Relaxed structures: P63/mmc Nb2GaC(0001) on F-43m InSb(111)B

9 cells of Nb2GaC(0001) on 4 of InSb(111)B, with [2-1-10] along [10-1]; the film is strained by −1.6% and −1.6% in the plane and +1.4% along its normal. The learned potential PET-MAD placed the film on the substrate, for up to three pairs of terminations. DFT then relaxed up to 6 Å on each side of the interface, with the rest of the substrate held and the rest of the film rigid, and the same atoms of each slab alone.

The interface (18 C, 18 Ga, 24 In, 36 Nb and 24 Sb atoms), relaxed in r2SCAN+rVV10:
120
Lattice="9.2313 0 0 4.6157 7.9946 0 0 0 50.4" pbc="T T F"
Sb 9.258 1.176 7.614
In 1.951 1.489 9.692
In 7.332 1.479 9.698
In 4.614 5.102 10.646
Sb 4.632 2.337 10.761
In 9.226 5.605 10.766
Sb 6.776 6.866 11.026
Sb 11.684 6.864 11.024
Sb 9.252 2.9 11.193
In 4.616 2.665 13.897
In 9.231 2.665 13.897
In 6.923 6.662 13.897
In 11.539 6.662 13.897
Sb 0 0 14.839
Sb 4.616 0 14.839
Sb 2.308 3.997 14.839
Sb 6.923 3.997 14.839
In 0 0 17.666
In 4.616 0 17.666
In 2.308 3.997 17.666
In 6.923 3.997 17.666
Sb 2.308 1.332 18.608
Sb 6.923 1.332 18.608
Sb 4.616 5.33 18.608
Sb 9.231 5.33 18.608
In 2.308 1.332 21.434
In 6.923 1.332 21.434
In 4.616 5.33 21.434
In 9.231 5.33 21.434
Sb 4.616 2.665 22.376
Sb 9.231 2.665 22.376
Sb 6.923 6.662 22.376
Sb 11.539 6.662 22.376
In 9.335 2.56 25.141
In 4.631 2.725 25.193
In 6.877 6.528 25.196
In 11.378 6.732 25.308
Sb 4.37 0.104 26.145
Sb 7.067 3.852 26.149
Sb 11.531 3.995 26.14
Sb 4.614 7.93 26.138
In 0.449 0.333 28.907
In 3.519 0.603 28.867
In 2.261 3.418 28.902
In 7.694 3.49 28.909
Sb 6.595 0.66 28.999
Sb 9.576 5.89 28.994
Sb 4.972 5.109 29.068
Nb 1.986 1.521 31.226
Nb 5.055 1.548 31.331
Nb 8.123 1.529 31.29
Nb 9.662 4.188 31.288
Nb 8.115 6.843 31.337
Nb 11.213 6.84 31.318
Nb 3.538 4.202 31.385
Nb 6.526 4.221 31.408
Nb 5.055 6.817 31.39
C 3.488 2.401 32.55
C 9.677 2.394 32.509
C 11.182 5.059 32.55
C 9.662 7.737 32.503
C 6.578 7.757 32.548
C 12.74 7.752 32.547
C 6.591 2.403 32.552
C 5.028 5.08 32.65
C 8.126 5.064 32.553
Nb 0.424 0.644 33.796
Nb 3.499 0.632 33.787
Nb 6.578 0.622 33.797
Nb 1.947 3.277 33.791
Nb 5.035 3.276 33.833
Nb 8.133 3.277 33.792
Nb 3.474 5.967 33.829
Nb 6.592 5.974 33.829
Nb 9.662 5.953 33.8
Ga 1.966 1.519 36.002
Ga 5.043 1.519 36.002
Ga 8.12 1.519 36.002
Ga 3.505 4.184 36.002
Ga 6.582 4.184 36.002
Ga 9.659 4.184 36.002
Ga 5.043 6.849 36.002
Ga 8.12 6.849 36.002
Ga 11.197 6.849 36.002
Nb 0.426 0.631 38.188
Nb 3.503 0.631 38.188
Nb 6.58 0.631 38.188
Nb 1.965 3.296 38.188
Nb 5.042 3.296 38.188
Nb 8.119 3.296 38.188
Nb 3.503 5.961 38.188
Nb 6.58 5.961 38.188
Nb 9.657 5.961 38.188
C 3.502 2.408 39.442
C 6.579 2.408 39.442
C 9.657 2.408 39.442
C 5.041 5.073 39.442
C 8.118 5.073 39.442
C 11.195 5.073 39.442
C 6.579 7.738 39.442
C 9.656 7.738 39.442
C 12.734 7.738 39.442
Nb 1.965 1.519 40.684
Nb 5.042 1.519 40.684
Nb 8.119 1.519 40.684
Nb 3.504 4.184 40.684
Nb 6.581 4.184 40.684
Nb 9.658 4.184 40.684
Nb 5.042 6.849 40.684
Nb 8.119 6.849 40.684
Nb 11.196 6.849 40.684
Ga 0.431 0.634 42.816
Ga 3.509 0.634 42.816
Ga 6.586 0.634 42.816
Ga 1.97 3.299 42.816
Ga 5.047 3.299 42.816
Ga 8.124 3.299 42.816
Ga 3.508 5.963 42.816
Ga 6.586 5.963 42.816
Ga 9.663 5.963 42.816

The strained slab of P63/mmc Nb2GaC(0001) alone (18 C, 18 Ga and 36 Nb atoms), relaxed in r2SCAN+rVV10:
72
Lattice="9.2313 0 0 4.6157 7.9946 0 0 0 25.6" pbc="T T F"
Nb 1.964 1.501 7.047
Nb 5.041 1.501 7.047
Nb 8.118 1.501 7.047
Nb 3.502 4.166 7.047
Nb 6.579 4.166 7.047
Nb 9.656 4.166 7.047
Nb 5.041 6.831 7.047
Nb 8.118 6.83 7.047
Nb 11.195 6.831 7.047
C 3.495 2.385 8.23
C 6.571 2.385 8.23
C 9.649 2.385 8.23
C 5.033 5.05 8.23
C 8.11 5.05 8.23
C 11.188 5.05 8.23
C 6.572 7.715 8.23
C 9.649 7.715 8.23
C 12.726 7.715 8.23
Nb 0.416 0.608 9.5
Nb 3.493 0.607 9.5
Nb 6.57 0.607 9.5
Nb 1.954 3.272 9.5
Nb 5.031 3.272 9.5
Nb 8.108 3.272 9.5
Nb 3.493 5.937 9.5
Nb 6.57 5.937 9.5
Nb 9.647 5.937 9.5
Ga 1.957 1.498 11.703
Ga 5.034 1.498 11.703
Ga 8.111 1.498 11.703
Ga 3.496 4.163 11.703
Ga 6.573 4.163 11.703
Ga 9.65 4.163 11.703
Ga 5.034 6.828 11.703
Ga 8.111 6.828 11.703
Ga 11.188 6.828 11.703
Nb 0.417 0.61 13.889
Nb 3.494 0.61 13.889
Nb 6.572 0.61 13.889
Nb 1.956 3.275 13.889
Nb 5.033 3.275 13.889
Nb 8.11 3.275 13.889
Nb 3.494 5.94 13.889
Nb 6.572 5.94 13.889
Nb 9.649 5.94 13.889
C 3.494 2.387 15.142
C 6.571 2.387 15.142
C 9.648 2.387 15.142
C 5.032 5.052 15.142
C 8.109 5.052 15.142
C 11.186 5.052 15.142
C 6.571 7.716 15.142
C 9.648 7.716 15.142
C 12.725 7.716 15.142
Nb 1.956 1.498 16.384
Nb 5.033 1.498 16.384
Nb 8.111 1.498 16.384
Nb 3.495 4.163 16.384
Nb 6.572 4.163 16.384
Nb 9.649 4.163 16.384
Nb 5.033 6.828 16.384
Nb 8.111 6.828 16.384
Nb 11.188 6.828 16.384
Ga 0.423 0.613 18.517
Ga 3.5 0.613 18.517
Ga 6.577 0.613 18.517
Ga 1.961 3.277 18.517
Ga 5.038 3.277 18.517
Ga 8.115 3.277 18.517
Ga 3.5 5.942 18.517
Ga 6.577 5.942 18.517
Ga 9.654 5.942 18.517

The interface (18 C, 18 Ga, 24 In, 36 Nb and 24 Sb atoms), relaxed in r2SCAN+rVV10:
120
Lattice="9.2313 0 0 4.6157 7.9946 0 0 0 48" pbc="T T F"
Sb 6.93 1.707 7.428
In 11.543 4.199 7.393
Sb 4.948 5.13 7.425
Sb 8.914 5.137 7.423
In 9.426 7.881 7.393
In 13.656 7.874 7.389
Sb 2.312 1.319 7.466
In 2.308 1.333 10.33
In 6.924 1.344 10.277
In 4.626 5.324 10.274
In 9.221 5.323 10.273
Sb 4.616 2.665 11.26
Sb 9.231 2.665 11.26
Sb 6.923 6.662 11.26
Sb 11.539 6.662 11.26
In 4.616 2.665 14.086
In 9.231 2.665 14.086
In 6.923 6.662 14.086
In 11.539 6.662 14.086
Sb 0 0 15.029
Sb 4.616 0 15.029
Sb 2.308 3.997 15.029
Sb 6.923 3.997 15.029
In 0 0 17.855
In 4.616 0 17.855
In 2.308 3.997 17.855
In 6.923 3.997 17.855
Sb 2.308 1.332 18.797
Sb 6.923 1.332 18.797
Sb 4.616 5.33 18.797
Sb 9.231 5.33 18.797
In 2.308 1.332 21.624
In 6.923 1.332 21.624
In 4.616 5.33 21.624
In 9.231 5.33 21.624
Sb 4.573 2.643 22.518
Sb 9.285 2.628 22.581
Sb 6.917 6.722 22.571
Sb 11.537 6.661 22.803
Sb 7.047 4.025 24.69
In 4.514 2.644 25.378
In 9.393 2.589 25.516
In 6.924 6.839 25.48
Sb 0.234 0.146 27.129
Sb 4.266 0.282 27.1
Sb 2.357 3.636 27.105
In 11.439 6.661 27.135
In 6.676 4.026 27.36
Nb 3.742 2.213 29.442
Nb 6.804 7.527 29.449
Nb 9.874 2.207 29.45
Nb 6.817 2.205 29.607
Nb 5.255 4.886 29.635
Nb 8.355 4.874 29.601
Nb 11.434 4.898 29.581
Nb 9.913 7.538 29.578
Nb 12.942 7.528 29.601
C 2.202 1.327 30.653
C 5.267 1.33 30.769
C 8.373 1.33 30.77
C 3.728 3.974 30.778
C 6.819 3.993 30.785
C 9.894 3.978 30.757
C 5.29 6.676 30.779
C 8.345 6.662 30.755
C 11.427 6.654 30.841
Nb 6.821 0.444 32.048
Nb 0.696 0.46 31.987
Nb 3.722 0.454 31.982
Nb 2.201 3.079 31.986
Nb 5.269 3.096 32.031
Nb 8.37 3.095 32.022
Nb 6.821 5.788 32.023
Nb 9.884 5.764 32.036
Nb 3.742 5.77 32.055
Ga 3.738 2.213 34.216
Ga 6.816 2.213 34.216
Ga 9.893 2.213 34.216
Ga 5.277 4.878 34.216
Ga 8.354 4.878 34.216
Ga 11.431 4.878 34.216
Ga 6.816 7.543 34.216
Ga 9.893 7.543 34.216
Ga 12.97 7.543 34.216
Nb 0.66 0.437 36.403
Nb 3.737 0.437 36.403
Nb 6.814 0.437 36.403
Nb 2.199 3.102 36.403
Nb 5.276 3.102 36.403
Nb 8.353 3.102 36.403
Nb 3.737 5.766 36.403
Nb 6.814 5.766 36.403
Nb 9.891 5.766 36.403
C 2.198 1.325 37.656
C 5.275 1.325 37.656
C 8.352 1.325 37.656
C 3.736 3.99 37.656
C 6.813 3.99 37.656
C 9.89 3.99 37.656
C 5.275 6.654 37.656
C 8.352 6.654 37.656
C 11.429 6.654 37.656
Nb 3.738 2.213 38.898
Nb 6.815 2.213 38.898
Nb 9.892 2.213 38.898
Nb 5.276 4.878 38.898
Nb 8.353 4.878 38.898
Nb 11.43 4.878 38.898
Nb 6.815 7.543 38.898
Nb 9.892 7.543 38.898
Nb 12.969 7.543 38.898
Ga 0.665 0.434 41.031
Ga 3.742 0.434 41.031
Ga 6.819 0.434 41.031
Ga 2.204 3.099 41.031
Ga 5.281 3.099 41.031
Ga 8.358 3.099 41.031
Ga 3.742 5.764 41.031
Ga 6.819 5.764 41.031
Ga 9.897 5.764 41.031
